Relaxed structures: SrHfV2O8

One point defect at a time was put into SrHfV2O8: O vacancy (site 2 of 3); V vacancy. The perfect cell has 36 atoms. Its lattice was held, and the atoms relaxed.

SrHfV2O8 (P-1), relaxed in HSE06:
{"group": "P-1", "cell": {"a": 5.277, "b": 5.277, "c": 7.348, "alpha": 89.76, "beta": 89.76, "gamma": 65.62}, "sites": [["Hf", "1b", 0, 0, 0.5], ["O", "2i", 0.2146, 0.7218, 0.294], ["O", "2i", 0.2246, 0.2261, 0.4345], ["O", "2i", 0.2785, 0.7875, 0.7063], ["O", "2i", 0.2829, 0.2847, 0.0719], ["Sr", "1a", 0, 0, 0], ["V", "2i", 0.3599, 0.3602, 0.2727]]}

SrHfV2O8 (started in P-1), relaxed in PBEsol:
{"group": "C2/m", "cell": {"a": 8.775, "b": 5.718, "c": 7.292, "beta": 90.59}, "sites": [["Hf", "2c", 0, 0, 0.5], ["O", "4i", 0.2167, 0.5, 0.0696], ["O", "4i", 0.2288, 0, 0.559], ["O", "8j", 0.0275, 0.2446, 0.2918], ["Sr", "2a", 0, 0, 0], ["V", "4i", 0.1367, 0.5, 0.2726]]}

SrHfV2O8 (started in P-1), relaxed in r2SCAN:
{"group": "C2/m", "cell": {"a": 8.736, "b": 5.732, "c": 7.344, "beta": 91.18}, "sites": [["Hf", "2c", 0, 0, 0.5], ["O", "4i", 0.2125, 0.5, 0.0719], ["O", "4i", 0.2307, 0, 0.5578], ["O", "8j", 0.025, 0.2449, 0.2929], ["Sr", "2a", 0, 0, 0], ["V", "4i", 0.134, 0.5, 0.2735]]}

A neutral O vacancy (site 2 of 3) in SrHfV2O8 (P-1), 36-atom cell, spin-polarized, relaxed in HSE06:
35
Lattice="-8.8697 0 0.0001 4.3978 -2.859 7.3478 -0.037 5.718 7.3479" pbc="T T T"
O -2.425 0 0.581
V -3.158 0.005 2.042
O -8.66 1.403 2.189
O -4.133 1.447 2.159
O -2.033 0.011 3.274
Hf 0.02 -0.007 3.722
O -2.436 2.879 4.133
O -6.958 0.117 4.214
V -5.457 -0.044 5.083
O -4.753 1.628 5.232
O -4.692 -1.617 5.322
O -0.312 -1.383 5.255
O -0.398 1.35 5.276
V -1.272 2.839 5.348
O -1.937 2.908 6.842
Sr -4.427 2.988 7.335
Sr -0.524 -0.044 7.434
Sr 0.041 5.511 7.375
O -2.939 -0.008 7.672
O -6.924 2.943 7.902
V -3.368 -0.001 9.256
O 0.323 1.395 9.441
V 1.244 2.855 9.375
O -4.271 1.45 9.505
O -4.162 4.271 9.562
O 0.239 4.27 9.576
O -1.963 0.035 10.186
O 2.402 2.867 10.599
Hf -0.04 0.004 11.024
Hf -4.468 2.838 11.061
O -2.456 2.845 11.493
O 4.179 1.349 12.512
O -0.293 1.475 12.49
V -1.281 2.879 12.693
O -1.928 2.865 14.199

A neutral O vacancy (site 2 of 3) in SrHfV2O8 (P-1), 36-atom cell, spin-polarized, relaxed in PBEsol:
35
Lattice="-8.7751 0 0.0229 4.332 -2.8592 7.2806 -0.0556 5.7184 7.292" pbc="T T T"
O -2.382 -0.011 0.578
V -3.151 -0.003 2.038
O -4.132 1.448 2.133
O -8.597 1.376 2.156
O -2.043 0.017 3.31
Hf 0.001 -0.009 3.678
O -6.834 0.119 4.103
O -2.401 2.877 4.091
V -5.4 -0.048 5.04
O -0.231 -1.394 5.207
O -0.349 1.332 5.246
O -4.671 1.587 5.196
O -4.659 -1.607 5.33
V -1.23 2.834 5.319
O -1.901 2.907 6.829
Sr -4.368 2.925 7.302
Sr 0.033 5.49 7.325
Sr -0.57 -0.095 7.364
O -2.969 0.067 7.585
O -6.848 3.004 7.856
V -3.404 0.012 9.185
O 0.288 1.364 9.337
V 1.183 2.857 9.303
O -4.332 1.455 9.46
O -4.171 4.249 9.482
O 0.142 4.256 9.499
O -1.996 0.048 10.136
O 2.305 2.878 10.579
Hf -0.069 0.006 10.928
Hf -4.466 2.849 10.994
O -2.451 2.883 11.397
O -0.333 1.432 12.43
O 4.155 1.359 12.419
V -1.27 2.891 12.611
O -1.932 2.969 14.13

A neutral O vacancy (site 2 of 3) in SrHfV2O8 (P-1), 36-atom cell, spin-polarized, relaxed in r2SCAN:
35
Lattice="-8.7356 0 0.0685 4.2748 -2.8658 7.3093 -0.093 5.7315 7.3435" pbc="T T T"
O -2.439 -0.009 0.601
V -3.172 0.001 2.081
O -8.588 1.388 2.2
O -4.159 1.444 2.201
O -2.052 0.022 3.335
Hf 0.016 -0.001 3.69
Hf -4.413 2.866 3.716
O -6.792 0.122 4.121
O -2.399 2.877 4.13
O -0.228 -1.398 5.22
V -5.401 -0.05 5.164
O -0.355 1.328 5.277
O -4.684 1.61 5.274
O -4.667 -1.641 5.383
V -1.224 2.833 5.35
O -1.875 2.947 6.867
Sr -0.562 -0.122 7.404
Sr -4.375 2.972 7.381
Sr -0.021 5.46 7.367
O -2.972 0.085 7.691
O -6.904 3.011 7.958
V -3.448 0.019 9.278
O 0.209 1.36 9.412
V 1.101 2.852 9.365
O -4.383 1.46 9.537
O -4.227 4.269 9.593
O 0.069 4.253 9.572
O -2.084 0.061 10.285
O 2.223 2.87 10.638
Hf -4.503 2.85 11.095
O -2.478 2.895 11.462
O 4.115 1.334 12.453
O -0.366 1.455 12.509
V -1.307 2.908 12.683
O -1.968 2.983 14.204

A neutral V vacancy in SrHfV2O8 (P-1), 36-atom cell, spin-polarized, relaxed in HSE06:
35
Lattice="-8.8697 0 0.0001 4.3978 -2.859 7.3478 -0.037 5.718 7.3479" pbc="T T T"
Sr -8.644 -0.013 0.036
O -2.31 0.011 0.643
V -3.128 0.023 2.048
O -4.067 1.466 2.129
O -8.602 1.389 2.269
O -2.018 0.017 3.344
Hf -0.081 -0.007 3.749
Hf -4.438 2.747 3.808
O -6.694 -0.3 4.166
O -2.382 2.886 4.167
O -5.122 -1.402 5.239
O -0.185 1.454 5.202
O -0.315 -1.297 5.335
O -6.325 -0.809 5.297
O -4.781 1.718 5.293
V -1.219 2.87 5.366
O -1.893 2.738 6.851
Sr -4.525 2.932 7.268
Sr -0.44 0.179 7.459
O -2.849 -0.116 7.757
O -7.025 2.91 7.868
V -3.316 -0.012 9.325
V 1.175 2.867 9.361
O -4.219 1.471 9.544
O 0.23 1.472 9.465
O -4.11 4.275 9.546
O 0.249 4.35 9.582
O -1.973 0.022 10.297
O 2.375 2.834 10.566
Hf -4.537 2.864 10.992
O -2.718 3.08 11.93
O -0.36 1.587 12.413
O 4.072 1.501 12.592
V -1.285 2.946 12.839
O -1.707 2.81 14.413

A neutral V vacancy in SrHfV2O8 (P-1), 36-atom cell, spin-polarized, relaxed in PBEsol:
35
Lattice="-8.7751 0 0.0229 4.332 -2.8592 7.2806 -0.0556 5.7184 7.292" pbc="T T T"
O -2.228 -0.044 0.648
V -3.094 0.012 2.044
O -4.017 1.483 2.078
O -8.587 1.401 2.299
O -2.026 -0.001 3.388
Hf -0.074 -0.014 3.746
Hf -4.385 2.75 3.749
O -6.635 -0.292 4.116
O -2.341 2.866 4.107
O -5.048 -1.4 5.222
O -0.14 1.455 5.19
O -4.77 1.739 5.246
O -0.293 -1.281 5.346
O -6.247 -0.766 5.289
V -1.197 2.857 5.344
O -1.909 2.662 6.83
Sr -4.505 2.996 7.201
Sr -4.163 -2.817 7.339
Sr -0.548 0.215 7.417
O -2.947 -0.22 7.618
O -6.939 2.927 7.827
V -3.363 -0.02 9.215
V 1.127 2.885 9.294
O -4.233 1.492 9.44
O 0.169 1.484 9.38
O -4.122 4.268 9.488
O 0.206 4.381 9.496
O -1.962 0.022 10.129
O 2.287 2.835 10.556
Hf -4.523 2.856 10.918
O -2.73 3.094 11.894
O -0.339 1.59 12.279
O 4.006 1.512 12.521
V -1.264 2.94 12.768
O -1.652 2.739 14.364

A neutral V vacancy in SrHfV2O8 (P-1), 36-atom cell, spin-polarized, relaxed in r2SCAN:
35
Lattice="-8.7356 0 0.0685 4.2748 -2.8658 7.3093 -0.093 5.7315 7.3435" pbc="T T T"
Sr -8.522 0.004 0.099
O -2.341 0.021 0.634
V -3.162 0.044 2.06
O -4.095 1.504 2.15
O -8.566 1.395 2.29
O -2.055 0.025 3.372
Hf -0.104 -0.001 3.728
Hf -4.423 2.729 3.871
O -6.596 -0.282 4.14
O -2.35 2.888 4.126
O -0.141 1.477 5.16
O -5.023 -1.399 5.257
O -0.301 -1.282 5.34
O -6.224 -0.764 5.31
V -1.194 2.884 5.347
O -4.699 1.69 5.37
O -1.866 2.727 6.85
Sr -4.536 2.994 7.314
Sr -0.35 0.287 7.419
O -2.716 -0.152 7.862
O -7.073 2.756 7.919
V -3.346 -0.019 9.384
V 1.006 2.844 9.371
O -4.255 1.493 9.516
O -0.004 1.492 9.548
O 0.14 4.378 9.542
O -4.204 4.303 9.56
O -2.146 -0.004 10.543
O 2.211 2.823 10.585
Hf -4.547 2.859 10.99
O -2.702 3.08 11.856
O -0.36 1.578 12.43
O 3.959 1.529 12.544
V -1.304 2.944 12.832
O -1.782 2.738 14.402
